Relaxed structures: Co6ZrSi4

In Co6ZrSi4, every Zr atom was replaced by Ti, V, Nb or Ta. Each began in the structure of Co6ZrSi4, and the atoms and the lattice relaxed within its symmetry.

Co6VSi4 (P-6m2), held on the lattice of Co6ZrSi4, spin-polarized, relaxed in PBEsol (VASP):
{"group": "P-6m2", "cell": {"a": 6.461, "c": 3.529}, "sites": [["Co", "3j", 0.5342, 0.0685, 0], ["Co", "3k", 0.2008, 0.4015, 0.5], ["Si", "1c", "1/3", "2/3", 0], ["Si", "3k", 0.386, 0.193, 0.5], ["V", "1a", 0, 0, 0]]}
